Relaxed structures from a DFT study of Fe on Ga's site at the I1 stacking fault on (0001) in GaN (P63mc)

They can include metastable forms and reference structures, such as a clean host or a free molecule. Learned potentials proposed many of the starting structures, and made any amorphous part.

A guest at one site (FeGa107N108, net moment 5 μB), relaxed in r2SCAN:
216
Lattice="9.551 -5.5143 0 0 11.0286 0 -1.5918 0.9191 23.3344" pbc="T T T"
Ga 7.958 -2.757 -0.002
Ga 3.183 -0.004 -0.002
Ga 9.55 0 -0.002
Ga 1.589 2.758 -0.002
Ga 4.778 2.758 -0.002
Ga 7.96 2.757 -0.002
Ga 6.368 5.514 -0.002
Ga 1.592 8.27 -0.002
Ga 4.775 8.27 -0.002
N 0 0 1.95
N 6.367 0 1.95
N 3.183 5.514 1.95
N 4.775 -2.758 1.95
N 7.959 -2.757 1.95
N 3.183 -0.002 1.952
N 1.59 2.758 1.952
N 4.777 2.758 1.952
N 7.959 2.757 1.95
N -0.001 5.514 1.95
N 6.367 5.514 1.95
N 1.591 8.271 1.95
Ga 6.367 -3.677 2.59
Ga 4.776 -0.92 2.59
Ga 7.959 -0.919 2.59
Ga -0.001 1.838 2.59
Ga 3.183 1.838 2.587
Ga 6.368 1.838 2.591
Ga 1.591 4.596 2.59
Ga 4.775 4.596 2.59
Ga 7.959 4.595 2.59
Ga 0 7.352 2.59
Ga 3.183 7.352 2.59
Ga 1.591 10.109 2.59
N 6.367 -3.676 4.542
N 1.591 -0.919 4.543
N 4.776 -0.919 4.543
N 7.959 -0.919 4.542
N -0.001 1.838 4.543
N 3.183 1.838 4.541
N 6.367 1.838 4.543
N 1.592 4.595 4.543
N 4.775 4.595 4.543
N 7.959 4.595 4.542
N 0 7.352 4.542
N 3.183 7.352 4.542
Ga 4.775 -2.758 5.182
Ga 7.959 -2.757 5.182
Ga 0 0 5.182
Ga 3.183 0 5.181
Ga 6.367 0 5.182
Ga 1.592 2.757 5.181
Ga 4.775 2.757 5.181
Ga 7.959 2.757 5.182
Ga 0 5.514 5.182
Ga 3.183 5.514 5.182
Ga 6.367 5.514 5.182
Ga 1.592 8.271 5.182
N 4.775 -2.757 7.135
N 7.959 -2.757 7.135
N 0 0 7.135
N 3.183 0 7.134
N 6.367 0 7.135
N 1.592 2.757 7.134
N 4.775 2.757 7.134
N 7.959 2.757 7.135
N 0 5.514 7.135
N 3.183 5.514 7.135
N 6.367 5.514 7.135
N 1.592 8.271 7.135
Ga 6.367 -3.676 7.774
Ga 1.592 -0.919 7.774
Ga 4.775 -0.919 7.774
Ga 7.959 -0.919 7.774
Ga 0 1.838 7.774
Ga 3.183 1.838 7.774
Ga 6.367 1.838 7.774
Ga 1.592 4.595 7.774
Ga 4.775 4.595 7.774
Ga 7.959 4.595 7.774
Ga 0 7.352 7.774
Ga 3.183 7.352 7.774
N 6.367 -3.676 9.727
N 1.592 -0.919 9.727
N 4.775 -0.919 9.727
N 7.959 -0.919 9.727
N 0 1.838 9.727
N 3.183 1.838 9.727
N 6.367 1.838 9.727
N 1.592 4.595 9.727
N 4.775 4.595 9.727
N 7.959 4.595 9.727
N 0 7.352 9.727
N 3.183 7.352 9.727
Ga 4.775 -2.757 10.365
Ga 7.959 -2.757 10.365
Ga 0 0 10.365
Ga 3.183 0 10.365
Ga 6.367 0 10.364
Ga 1.592 2.757 10.365
Ga 4.775 2.757 10.365
Ga 7.959 2.757 10.365
Ga 0 5.514 10.365
Ga 3.183 5.514 10.365
Ga 6.367 5.514 10.365
Ga 1.592 8.271 10.365
N 4.775 -2.757 12.319
N 7.959 -2.757 12.319
N 0 0 12.319
N 3.183 0 12.319
N 6.367 0 12.319
N 1.592 2.757 12.319
N 4.775 2.757 12.319
N 7.959 2.757 12.319
N 0 5.514 12.319
N 3.183 5.514 12.319
N 6.367 5.514 12.319
N 1.592 8.271 12.319
Ga 7.959 -4.596 12.961
Ga 3.183 -1.839 12.961
Ga 6.367 -1.838 12.961
Ga 1.592 0.919 12.961
Ga 4.775 0.919 12.961
Ga 7.959 0.919 12.961
Ga 0 3.676 12.961
Ga 3.183 3.676 12.961
Ga 6.367 3.676 12.961
Ga 1.592 6.433 12.961
Ga 4.775 6.433 12.961
Ga 0 9.19 12.961
N 7.958 -4.596 14.913
N 3.183 -1.839 14.914
N 6.367 -1.838 14.914
N 1.591 0.919 14.914
N 4.776 0.918 14.913
N 7.959 0.919 14.914
N -0.001 3.676 14.914
N 3.184 3.676 14.914
N 6.367 3.676 14.913
N 1.591 6.434 14.913
N 4.775 6.433 14.913
N 0 9.19 14.914
Ga 4.775 -2.757 15.554
Ga 7.958 -2.758 15.552
Ga -0.001 -0.001 15.553
Ga 3.184 -0.001 15.552
Ga 6.367 0 15.554
Ga 1.592 2.757 15.553
Ga 4.776 2.756 15.552
Ga 7.959 2.757 15.554
Ga 0 5.515 15.552
Ga 3.183 5.515 15.552
Ga 6.367 5.514 15.554
Ga 1.592 8.271 15.554
N 4.775 -2.757 17.506
N 7.958 -2.759 17.505
N 3.185 -0.001 17.505
N 6.368 -0.001 17.506
N 1.592 2.757 17.506
N 4.777 2.756 17.505
N 7.959 2.757 17.506
N 0 5.516 17.505
N 3.183 5.516 17.505
N 6.366 5.514 17.506
N 1.592 8.272 17.506
N -0.002 11.028 17.505
Ga 3.184 -1.838 18.147
Ga 6.367 -1.839 18.146
Ga 1.591 0.916 18.143
Ga 4.776 0.918 18.146
Ga 7.959 0.919 18.146
Ga -0.003 3.677 18.143
Ga 3.186 3.677 18.143
Ga 6.367 3.676 18.146
Ga 1.591 6.434 18.146
Ga 4.775 6.433 18.146
Ga 7.958 6.433 18.146
Ga -0.001 9.19 18.147
N 6.364 -1.838 20.099
N 1.591 0.899 20.093
N 4.776 0.918 20.099
N 7.957 0.922 20.099
N -0.017 3.685 20.093
N 3.2 3.686 20.092
N 6.37 3.676 20.099
N 1.591 6.433 20.099
N 4.777 6.436 20.099
N 7.958 6.433 20.099
N -0.002 9.187 20.099
N 3.185 9.187 20.099
Ga 4.775 -2.757 20.74
Ga 7.955 -2.758 20.739
Ga 3.186 -0.003 20.739
Ga 6.368 -0.001 20.739
Fe 1.592 2.757 20.737
Ga 4.779 2.756 20.739
Ga 7.959 2.757 20.74
Ga -0.001 5.517 20.739
Ga 3.184 5.517 20.739
Ga 6.366 5.514 20.739
Ga 1.592 8.272 20.739
Ga -0.003 11.025 20.739
N 4.775 -2.758 22.693
N 7.958 -2.757 22.692
N 3.184 -0.002 22.692
N 6.367 0 22.692
N 1.592 2.757 22.704
N 4.776 2.757 22.692
N 7.959 2.757 22.693
N -0.001 5.515 22.692
N 3.184 5.515 22.692
N 6.367 5.514 22.692
N 1.591 8.271 22.692
N -0.001 11.027 22.692
Ga -1.592 0.919 23.332
Ga 4.775 0.919 23.332
Ga 1.591 6.433 23.332

A guest at one site (FeGa107N108, net moment 5 μB), relaxed in r2SCAN:
216
Lattice="9.551 -5.5143 0 0 11.0286 0 -1.5918 0.9191 23.3344" pbc="T T T"
N 4.775 -2.757 1.949
N 7.959 -2.758 1.949
N 0 0 1.949
N 3.183 0 1.949
N 6.367 0 1.949
N 1.591 2.757 1.949
N 4.775 2.757 1.949
N 7.959 2.757 1.949
N 0 5.514 1.949
N 3.183 5.514 1.949
N 6.367 5.514 1.949
N 1.591 8.271 1.949
Ga 6.367 -3.677 2.589
Ga 1.591 -0.92 2.589
Ga 4.775 -0.919 2.589
Ga 7.959 -0.919 2.589
Ga 0 1.838 2.589
Ga 3.183 1.838 2.589
Ga 6.367 1.838 2.589
Ga 1.591 4.595 2.589
Ga 4.775 4.595 2.589
Ga 7.959 4.595 2.589
Ga 0 7.352 2.589
Ga 3.183 7.352 2.589
N 6.367 -3.677 4.541
N 1.591 -0.92 4.541
N 4.775 -0.92 4.542
N 7.958 -0.919 4.541
N -0.001 1.838 4.542
N 3.183 1.838 4.542
N 6.367 1.838 4.541
N 1.591 4.595 4.542
N 4.776 4.595 4.541
N 7.959 4.595 4.541
N 0 7.352 4.541
N 3.183 7.352 4.541
Ga 4.775 -2.758 5.182
Ga 7.958 -2.757 5.18
Ga 3.183 -0.001 5.181
Ga 6.367 0 5.182
Ga 1.591 2.757 5.181
Ga 4.776 2.757 5.18
Ga 7.959 2.757 5.182
Ga -0.001 5.514 5.18
Ga 3.184 5.514 5.18
Ga 6.367 5.514 5.182
Ga 1.591 8.271 5.182
Ga 0 11.028 5.18
N 4.775 -2.758 7.134
N 7.958 -2.756 7.133
N 3.183 -0.002 7.133
N 6.366 0 7.134
N 1.591 2.757 7.134
N 4.776 2.758 7.133
N 7.959 2.757 7.134
N -0.002 5.514 7.133
N 3.185 5.514 7.133
N 6.368 5.514 7.134
N 1.591 8.27 7.134
N 0 11.027 7.133
Ga 6.367 -3.676 7.775
Ga 4.775 -0.92 7.775
Ga 7.958 -0.919 7.774
Ga -0.003 1.836 7.771
Ga 3.185 1.836 7.771
Ga 6.367 1.838 7.775
Ga 1.591 4.597 7.771
Ga 4.776 4.595 7.774
Ga 7.959 4.595 7.775
Ga -0.001 7.352 7.775
Ga 3.184 7.352 7.775
Ga 1.591 10.108 7.774
N 4.777 -0.922 9.728
N 7.958 -0.919 9.727
N -0.016 1.829 9.721
N 3.199 1.829 9.721
N 6.37 1.838 9.728
N 1.591 4.613 9.721
N 4.776 4.595 9.727
N 7.957 4.592 9.728
N -0.002 7.355 9.728
N 3.185 7.355 9.728
N 6.364 7.352 9.728
N 1.591 10.109 9.727
Ga 4.775 -2.758 10.367
Ga 7.955 -2.756 10.366
Ga 3.184 -0.004 10.366
Ga 6.366 0 10.365
Fe 1.591 2.757 10.364
Ga 4.779 2.758 10.366
Ga 7.959 2.757 10.367
Ga -0.003 5.516 10.366
Ga 3.186 5.516 10.366
Ga 6.368 5.514 10.365
Ga 1.591 8.27 10.365
Ga -0.001 11.025 10.366
N 4.775 -2.758 12.321
N 7.958 -2.757 12.321
N 3.183 -0.001 12.32
N 6.367 0 12.32
N 1.591 2.757 12.336
N 4.776 2.757 12.32
N 7.959 2.757 12.321
N -0.001 5.515 12.321
N 3.184 5.515 12.32
N 6.367 5.514 12.32
N 1.591 8.271 12.32
N -0.001 11.027 12.321
Ga 7.959 -4.596 12.963
Ga 6.366 -1.838 12.963
Ga 1.591 0.916 12.964
Ga 4.775 0.919 12.963
Ga 7.958 0.919 12.963
Ga -0.003 3.677 12.964
Ga 3.185 3.677 12.964
Ga 6.367 3.676 12.963
Ga 1.591 6.433 12.963
Ga 4.776 6.433 12.963
Ga -0.001 9.189 12.963
Ga 3.183 9.189 12.963
N 7.959 -4.596 14.915
N 6.367 -1.838 14.916
N 1.591 0.916 14.917
N 4.775 0.919 14.915
N 7.958 0.919 14.916
N -0.002 3.677 14.917
N 3.185 3.677 14.917
N 6.367 3.676 14.916
N 1.591 6.433 14.915
N 4.775 6.433 14.916
N -0.001 9.19 14.916
N 3.183 9.19 14.916
Ga 4.775 -2.758 15.555
Ga 7.958 -2.758 15.556
Ga 3.184 -0.001 15.556
Ga 6.367 0 15.555
Ga 1.591 2.757 15.552
Ga 4.776 2.757 15.556
Ga 7.959 2.757 15.555
Ga -0.001 5.515 15.556
Ga 3.184 5.515 15.556
Ga 6.367 5.514 15.555
Ga 1.591 8.271 15.555
Ga -0.001 11.028 15.556
N 4.775 -2.758 17.508
N 7.959 -2.758 17.508
N -0.001 -0.001 17.508
N 3.184 -0.001 17.508
N 6.367 0 17.508
N 1.591 2.757 17.506
N 4.775 2.757 17.508
N 7.959 2.757 17.508
N 0 5.514 17.508
N 3.183 5.514 17.508
N 6.367 5.514 17.508
N 1.591 8.271 17.508
Ga 7.959 -4.596 18.148
Ga 3.183 -1.839 18.147
Ga 6.367 -1.838 18.147
Ga 1.591 0.919 18.146
Ga 4.775 0.919 18.148
Ga 7.959 0.919 18.147
Ga 0 3.676 18.146
Ga 3.183 3.676 18.146
Ga 6.367 3.676 18.147
Ga 1.591 6.433 18.147
Ga 4.775 6.433 18.147
Ga 0 9.19 18.147
N 7.959 -4.596 20.1
N 3.183 -1.839 20.1
N 6.367 -1.838 20.1
N 1.591 0.919 20.099
N 4.775 0.919 20.1
N 7.959 0.919 20.1
N 0 3.676 20.099
N 3.183 3.676 20.099
N 6.367 3.676 20.1
N 1.591 6.433 20.1
N 4.775 6.433 20.1
N 0 9.19 20.1
Ga 4.775 -2.758 20.739
Ga 7.959 -2.757 20.739
Ga 0 0 20.739
Ga 3.183 0 20.739
Ga 6.367 0 20.739
Ga 1.591 2.757 20.739
Ga 4.775 2.757 20.739
Ga 7.959 2.757 20.739
Ga 0 5.514 20.739
Ga 3.183 5.514 20.739
Ga 6.367 5.514 20.739
Ga 1.591 8.271 20.739
N 4.775 -2.757 22.692
N 7.959 -2.757 22.692
N 0 0 22.692
N 3.183 0 22.692
N 6.367 0 22.692
N 1.591 2.757 22.692
N 4.775 2.757 22.692
N 7.959 2.757 22.692
N 0 5.514 22.692
N 3.183 5.514 22.692
N 6.367 5.514 22.692
N 1.592 8.271 22.692
Ga 3.183 -1.838 23.331
Ga 6.367 -1.838 23.331
Ga -1.592 0.919 23.331
Ga 1.591 0.919 23.331
Ga 4.775 0.919 23.331
Ga 0 3.676 23.331
Ga 3.183 3.676 23.331
Ga 6.367 3.676 23.331
Ga -1.592 6.433 23.331
Ga 1.591 6.433 23.331
Ga 4.775 6.433 23.331
Ga 0 9.19 23.331

A guest at one site (FeGa107N108, net moment 5 μB), relaxed in r2SCAN:
216
Lattice="9.551 -5.5143 0 0 11.0286 0 -1.5918 0.9191 23.3344" pbc="T T T"
N 4.776 -2.757 1.949
N 7.959 -2.757 1.949
N 0 0 1.949
N 3.184 0 1.949
N 6.367 0 1.949
N 1.592 2.757 1.949
N 4.776 2.757 1.949
N 7.959 2.757 1.949
N 0 5.514 1.949
N 3.184 5.514 1.949
N 6.368 5.514 1.949
N 1.592 8.271 1.949
Ga 6.368 -3.676 2.589
Ga 1.592 -0.919 2.589
Ga 4.776 -0.919 2.589
Ga 7.959 -0.919 2.589
Ga 0 1.838 2.589
Ga 3.184 1.838 2.589
Ga 6.367 1.838 2.589
Ga 1.592 4.595 2.589
Ga 4.776 4.595 2.589
Ga 7.959 4.595 2.589
Ga 0 7.352 2.589
Ga 3.184 7.352 2.589
N 6.368 -3.676 4.541
N 1.592 -0.919 4.541
N 4.776 -0.919 4.541
N 7.959 -0.919 4.541
N 0 1.838 4.541
N 3.184 1.838 4.541
N 6.368 1.838 4.541
N 1.592 4.595 4.541
N 4.776 4.595 4.541
N 7.959 4.595 4.541
N 0 7.352 4.541
N 3.184 7.352 4.541
Ga 4.776 -2.758 5.181
Ga 7.959 -2.757 5.181
Ga 0 0 5.181
Ga 3.184 0 5.181
Ga 6.368 0 5.181
Ga 1.592 2.757 5.181
Ga 4.776 2.757 5.181
Ga 7.959 2.757 5.181
Ga 0 5.514 5.181
Ga 3.184 5.514 5.181
Ga 6.367 5.514 5.181
Ga 1.592 8.271 5.181
N 4.776 -2.758 7.133
N 7.959 -2.757 7.133
N 0 0 7.133
N 3.184 0 7.133
N 6.368 0 7.133
N 1.592 2.757 7.133
N 4.776 2.757 7.134
N 7.959 2.757 7.133
N 0 5.514 7.133
N 3.184 5.514 7.133
N 6.367 5.514 7.133
N 1.592 8.271 7.133
Ga 6.368 -3.677 7.774
Ga 1.592 -0.92 7.773
Ga 4.776 -0.92 7.772
Ga 7.96 -0.919 7.774
Ga 0 1.838 7.773
Ga 3.184 1.838 7.773
Ga 6.368 1.838 7.774
Ga 1.592 4.596 7.772
Ga 4.776 4.595 7.774
Ga 7.959 4.595 7.772
Ga 0 7.352 7.774
Ga 3.184 7.352 7.774
N 6.368 -3.677 9.727
N 1.592 -0.92 9.726
N 4.777 -0.92 9.724
N 7.96 -0.919 9.726
N 0 1.838 9.726
N 3.184 1.838 9.726
N 6.367 1.838 9.727
N 1.592 4.597 9.724
N 4.775 4.595 9.727
N 7.958 4.594 9.724
N 0 7.353 9.727
N 3.184 7.353 9.727
Ga 4.776 -2.757 10.365
Ga 7.959 -2.757 10.365
Ga 0 -0.001 10.362
Ga 3.184 -0.001 10.362
Ga 6.368 0 10.365
Ga 1.592 2.758 10.362
Ga 4.776 2.757 10.365
Ga 7.959 2.757 10.365
Ga 0 5.514 10.365
Ga 3.184 5.514 10.365
Ga 6.367 5.514 10.365
Ga 1.592 8.271 10.365
N 7.959 -2.757 12.319
N 3.197 -0.008 12.314
N 6.37 -0.001 12.319
N 1.592 2.773 12.314
N 4.776 2.757 12.32
N 7.958 2.755 12.319
N -0.001 5.517 12.319
N 3.185 5.517 12.319
N 6.365 5.514 12.319
N 1.592 8.271 12.32
N 4.777 8.269 12.319
N -0.014 11.02 12.314
Ga 7.956 -4.595 12.962
Ga 6.367 -1.838 12.962
Fe 1.592 0.919 12.963
Ga 4.779 0.92 12.962
Ga 7.959 0.919 12.963
Ga -0.002 3.678 12.962
Ga 3.186 3.678 12.962
Ga 6.368 3.676 12.962
Ga 1.592 6.432 12.962
Ga 4.776 6.433 12.963
Ga -0.001 9.187 12.962
Ga 3.185 9.187 12.962
N 3.185 -1.839 14.915
N 6.368 -1.839 14.915
N 1.592 0.919 14.929
N 4.777 0.918 14.915
N 7.959 0.919 14.915
N 0 3.677 14.915
N 3.184 3.677 14.915
N 6.367 3.676 14.915
N 1.592 6.433 14.915
N 4.776 6.433 14.915
N 7.958 6.433 14.915
N -0.001 9.189 14.915
Ga 4.776 -2.758 15.555
Ga 7.96 -2.758 15.554
Ga 3.187 -0.002 15.556
Ga 6.368 -0.001 15.555
Ga 1.592 2.76 15.556
Ga 4.775 2.757 15.554
Ga 7.959 2.756 15.555
Ga 0 5.515 15.555
Ga 3.184 5.515 15.555
Ga 6.367 5.514 15.555
Ga 1.592 8.272 15.554
Ga -0.003 11.027 15.556
N 4.776 -2.758 17.507
N 7.959 -2.757 17.507
N 3.186 -0.001 17.509
N 6.368 0 17.507
N 1.592 2.759 17.509
N 4.776 2.757 17.507
N 7.959 2.757 17.507
N 0 5.514 17.507
N 3.184 5.514 17.507
N 6.367 5.514 17.507
N 1.592 8.271 17.507
N -0.002 11.027 17.509
Ga 7.958 -4.595 18.148
Ga 3.184 -1.839 18.148
Ga 6.368 -1.838 18.147
Ga 1.592 0.919 18.144
Ga 4.777 0.919 18.148
Ga 7.959 0.919 18.147
Ga 0 3.677 18.148
Ga 3.184 3.677 18.148
Ga 6.367 3.676 18.147
Ga 1.592 6.433 18.147
Ga 4.776 6.433 18.147
Ga 0 9.189 18.148
N 7.959 -4.595 20.1
N 3.184 -1.839 20.1
N 6.367 -1.838 20.099
N 1.592 0.919 20.098
N 4.776 0.919 20.1
N 7.959 0.919 20.099
N 0 3.676 20.1
N 3.184 3.676 20.1
N 6.368 3.676 20.099
N 1.592 6.433 20.099
N 4.776 6.433 20.1
N 0 9.19 20.1
Ga 4.776 -2.757 20.739
Ga 7.959 -2.757 20.739
Ga 0 0 20.738
Ga 3.184 0 20.738
Ga 6.368 0 20.739
Ga 1.592 2.757 20.738
Ga 4.776 2.757 20.739
Ga 7.959 2.757 20.739
Ga 0 5.514 20.739
Ga 3.184 5.514 20.739
Ga 6.367 5.514 20.739
Ga 1.592 8.271 20.74
N 4.776 -2.757 22.692
N 7.959 -2.757 22.692
N 0 0 22.691
N 3.184 0 22.691
N 6.368 0 22.692
N 1.592 2.757 22.691
N 4.776 2.757 22.692
N 7.959 2.757 22.692
N 0 5.514 22.692
N 3.184 5.514 22.692
N 6.368 5.514 22.692
N 1.592 8.271 22.692
Ga 3.184 -1.838 23.331
Ga 6.368 -1.838 23.331
Ga -1.592 0.919 23.331
Ga 1.592 0.919 23.331
Ga 4.776 0.919 23.331
Ga 0 3.676 23.331
Ga 3.184 3.676 23.331
Ga 6.368 3.676 23.331
Ga -1.592 6.433 23.331
Ga 1.592 6.433 23.331
Ga 4.776 6.433 23.331
Ga 0 9.19 23.331

A guest at one site (FeGa107N108, net moment 5 μB), relaxed in r2SCAN:
216
Lattice="9.551 -5.5143 0 0 11.0286 0 -1.5918 0.9191 23.3344" pbc="T T T"
N 4.776 -2.757 1.948
N 7.959 -2.757 1.948
N 0 0 1.948
N 3.184 0 1.949
N 6.368 0 1.948
N 1.592 2.757 1.949
N 4.776 2.757 1.949
N 7.959 2.757 1.948
N 0 5.514 1.948
N 3.184 5.515 1.948
N 6.368 5.514 1.948
N 1.592 8.271 1.948
Ga 6.367 -3.676 2.589
Ga 1.591 -0.919 2.587
Ga 4.776 -0.919 2.587
Ga 7.96 -0.919 2.589
Ga 0 1.838 2.587
Ga 3.184 1.838 2.588
Ga 6.368 1.838 2.587
Ga 1.592 4.596 2.587
Ga 4.775 4.596 2.587
Ga 7.959 4.595 2.589
Ga 0 7.352 2.589
Ga 3.184 7.353 2.589
N 6.367 -3.676 4.541
N 4.777 -0.92 4.54
N 7.96 -0.919 4.541
N -0.001 1.837 4.54
N 3.184 1.838 4.541
N 6.369 1.837 4.54
N 1.592 4.597 4.54
N 4.775 4.597 4.54
N 7.959 4.595 4.541
N 0 7.352 4.541
N 3.184 7.353 4.541
N 1.59 10.109 4.54
Ga 4.776 -2.757 5.182
Ga 7.959 -2.757 5.182
Ga -0.001 0 5.181
Ga 3.184 -0.003 5.178
Ga 6.368 0 5.181
Ga 1.589 2.759 5.178
Ga 4.778 2.759 5.178
Ga 7.959 2.757 5.182
Ga 0 5.515 5.182
Ga 3.184 5.515 5.181
Ga 6.367 5.515 5.182
Ga 1.592 8.271 5.182
N 7.956 -2.757 7.134
N 0 0 7.134
N 3.184 -0.02 7.128
N 6.368 0 7.134
N 1.575 2.767 7.128
N 4.792 2.767 7.128
N 7.963 2.757 7.134
N -0.002 5.517 7.134
N 3.184 5.515 7.134
N 6.369 5.517 7.134
N 1.59 8.268 7.134
N 4.777 8.268 7.134
Ga 6.367 -3.676 7.775
Ga 4.778 -0.922 7.775
Ga 7.96 -0.919 7.774
Ga -0.004 1.837 7.775
Fe 3.184 1.838 7.771
Ga 6.371 1.837 7.775
Ga 1.591 4.599 7.775
Ga 4.777 4.599 7.775
Ga 7.959 4.595 7.774
Ga 0 7.352 7.775
Ga 3.184 7.353 7.774
Ga 1.589 10.107 7.775
N 6.367 -3.676 9.728
N 4.776 -0.92 9.727
N 7.959 -0.919 9.727
N -0.001 1.838 9.727
N 3.184 1.838 9.738
N 6.369 1.838 9.727
N 1.591 4.596 9.727
N 4.776 4.596 9.727
N 7.96 4.595 9.727
N 0 7.352 9.728
N 3.184 7.352 9.727
N 1.592 10.108 9.727
Ga 4.775 -2.758 10.366
Ga 7.959 -2.757 10.366
Ga 0 0 10.365
Ga 3.184 -0.003 10.366
Ga 6.367 0 10.365
Ga 1.589 2.759 10.366
Ga 4.778 2.759 10.366
Ga 7.96 2.758 10.366
Ga -0.001 5.515 10.366
Ga 3.184 5.514 10.365
Ga 6.368 5.515 10.366
Ga 1.592 8.271 10.366
N 4.775 -2.758 12.32
N 7.959 -2.757 12.32
N 0 0 12.32
N 3.184 -0.002 12.322
N 6.367 0 12.32
N 1.59 2.758 12.322
N 4.777 2.758 12.322
N 7.96 2.757 12.32
N 0 5.514 12.32
N 3.184 5.514 12.32
N 6.368 5.514 12.32
N 1.592 8.271 12.32
Ga 7.96 -4.595 12.962
Ga 6.367 -1.838 12.962
Ga 1.592 0.919 12.962
Ga 4.775 0.919 12.962
Ga 7.959 0.919 12.962
Ga -0.001 3.677 12.963
Ga 3.184 3.676 12.962
Ga 6.369 3.677 12.963
Ga 1.592 6.433 12.962
Ga 4.776 6.433 12.962
Ga 0 9.191 12.962
Ga 3.184 9.189 12.963
N 7.959 -4.595 14.915
N 3.184 -1.839 14.915
N 6.367 -1.838 14.915
N 1.592 0.919 14.914
N 4.776 0.919 14.914
N 7.959 0.919 14.915
N 0 3.676 14.915
N 3.184 3.676 14.914
N 6.368 3.676 14.915
N 1.592 6.433 14.915
N 4.776 6.433 14.915
N 0 9.191 14.915
Ga 4.776 -2.757 15.554
Ga 7.959 -2.757 15.554
Ga 0 0 15.554
Ga 3.184 0 15.554
Ga 6.367 0 15.554
Ga 1.592 2.757 15.554
Ga 4.776 2.757 15.554
Ga 7.959 2.757 15.554
Ga 0 5.514 15.554
Ga 3.184 5.514 15.554
Ga 6.368 5.514 15.554
Ga 1.592 8.271 15.554
N 4.776 -2.757 17.507
N 7.959 -2.757 17.507
N 0 0 17.507
N 3.184 0 17.506
N 6.367 0 17.507
N 1.592 2.757 17.506
N 4.776 2.757 17.506
N 7.959 2.757 17.507
N 0 5.514 17.507
N 3.184 5.514 17.507
N 6.367 5.514 17.507
N 1.592 8.271 17.507
Ga 7.959 -4.595 18.146
Ga 3.184 -1.838 18.146
Ga 6.367 -1.838 18.146
Ga 1.592 0.919 18.146
Ga 4.776 0.919 18.146
Ga 7.959 0.919 18.146
Ga 0 3.676 18.146
Ga 3.184 3.676 18.146
Ga 6.367 3.676 18.146
Ga 1.592 6.433 18.146
Ga 4.776 6.433 18.146
Ga 0 9.191 18.146
N 7.959 -4.595 20.099
N 3.184 -1.838 20.099
N 6.367 -1.838 20.099
N 1.592 0.919 20.099
N 4.776 0.919 20.099
N 7.959 0.919 20.099
N 0 3.676 20.099
N 3.184 3.676 20.099
N 6.367 3.676 20.099
N 1.592 6.433 20.099
N 4.775 6.433 20.099
N 0 9.191 20.099
Ga 4.776 -2.757 20.738
Ga 7.959 -2.757 20.738
Ga 0 0 20.738
Ga 3.184 0 20.738
Ga 6.367 0 20.738
Ga 1.592 2.757 20.738
Ga 4.776 2.757 20.738
Ga 7.959 2.757 20.738
Ga 0 5.514 20.738
Ga 3.184 5.514 20.738
Ga 6.367 5.514 20.738
Ga 1.592 8.271 20.738
N 4.776 -2.757 22.691
N 7.959 -2.757 22.691
N 0 0 22.691
N 3.184 0 22.691
N 6.367 0 22.691
N 1.592 2.757 22.691
N 4.776 2.757 22.691
N 7.959 2.757 22.691
N 0 5.514 22.691
N 3.184 5.514 22.691
N 6.367 5.514 22.691
N 1.592 8.272 22.691
Ga 3.184 -1.838 23.33
Ga 6.367 -1.838 23.33
Ga -1.592 0.919 23.33
Ga 1.592 0.919 23.33
Ga 4.776 0.919 23.33
Ga 0 3.676 23.33
Ga 3.184 3.676 23.33
Ga 6.368 3.676 23.33
Ga -1.592 6.433 23.33
Ga 1.592 6.434 23.33
Ga 4.776 6.433 23.33
Ga 0 9.19 23.33
